Relaxed structures: Fm-3m Cu(110) on Im-3m W(110)

3 cells of Cu(110) on 4 of W(110), with [1-1-2] along [1-10]; the film is strained by +2.2% and +2.2% in the plane and −1.3% along its normal. The learned potential PET-MAD placed the film on the substrate, for up to three pairs of terminations. DFT then relaxed up to 6 Å on each side of the interface, with the rest of the substrate held and the rest of the film rigid, and the same atoms of each slab alone.

The interface (Cu30W24), relaxed in r2SCAN+rVV10:
54
Lattice="-3.6475 2.5792 0 -3.6475 -5.1584 0 0 0 38.4" pbc="T T F"
W -5.47 -3.866 7.22
W -2.735 -3.866 7.22
W -3.647 -1.287 7.22
W -0.911 -1.287 7.22
W -3.646 -5.157 9.371
W -4.558 -2.578 9.371
W -1.822 -2.578 9.371
W -2.734 0.001 9.371
W -2.736 -3.869 11.599
W -3.647 -1.29 11.599
W -0.912 -1.29 11.599
W -1.824 1.29 11.599
W -4.559 -2.577 13.831
W -1.826 -2.58 13.844
W -2.738 0.002 13.842
W -0.004 -0.001 13.83
W -6.373 -1.284 16.045
W -1.838 1.288 16.04
W -3.639 -1.28 16.105
W -0.929 -1.298 16.094
W -3.666 -5.132 18.175
W -4.55 -2.61 18.197
W -5.491 -0.064 18.391
W -2.725 0.075 18.365
Cu -5.962 -2.485 20.317
Cu -3.565 -1.53 20.257
Cu -1.05 -0.935 20.263
Cu -4.147 -3.798 21.317
Cu -5.41 -0.355 21.424
Cu -2.858 0.491 21.406
Cu -5.973 -2.513 22.707
Cu -3.557 -1.649 22.686
Cu -1.086 -0.798 22.687
Cu -4.151 -3.803 23.884
Cu -5.37 -0.358 23.916
Cu -2.931 0.487 23.91
Cu -5.978 -2.516 25.159
Cu -3.547 -1.66 25.156
Cu -1.114 -0.791 25.155
Cu -4.155 -3.805 26.391
Cu -5.371 -0.366 26.391
Cu -2.939 0.493 26.391
Cu -5.977 -2.515 27.613
Cu -3.545 -1.655 27.613
Cu -1.114 -0.795 27.613
Cu -4.15 -3.803 28.826
Cu -5.366 -0.364 28.826
Cu -2.934 0.495 28.826
Cu -5.977 -2.516 30.123
Cu -3.545 -1.657 30.123
Cu -1.113 -0.797 30.123
Cu -4.155 -3.807 31.217
Cu -5.371 -0.368 31.217
Cu -2.939 0.492 31.217

The strained slab of Fm-3m Cu(110) alone (Cu30), relaxed in r2SCAN+rVV10:
30
Lattice="-3.6475 2.5792 0 -3.6475 -5.1584 0 0 0 24" pbc="T T F"
Cu -5.992 -2.517 6.558
Cu -3.561 -1.657 6.558
Cu -1.129 -0.798 6.558
Cu -4.167 -3.807 7.651
Cu -5.383 -0.368 7.651
Cu -2.952 0.492 7.651
Cu -5.991 -2.516 8.948
Cu -3.559 -1.657 8.948
Cu -1.127 -0.797 8.948
Cu -4.168 -3.807 10.156
Cu -5.384 -0.368 10.156
Cu -2.952 0.492 10.156
Cu -5.993 -2.517 11.386
Cu -3.561 -1.658 11.386
Cu -1.13 -0.798 11.386
Cu -4.17 -3.807 12.616
Cu -5.386 -0.368 12.616
Cu -2.954 0.491 12.616
Cu -5.992 -2.517 13.838
Cu -3.56 -1.657 13.838
Cu -1.129 -0.797 13.838
Cu -4.165 -3.805 15.051
Cu -5.381 -0.366 15.051
Cu -2.95 0.493 15.051
Cu -5.992 -2.518 16.348
Cu -3.56 -1.659 16.348
Cu -1.129 -0.799 16.348
Cu -4.17 -3.809 17.442
Cu -5.386 -0.37 17.442
Cu -2.954 0.49 17.442
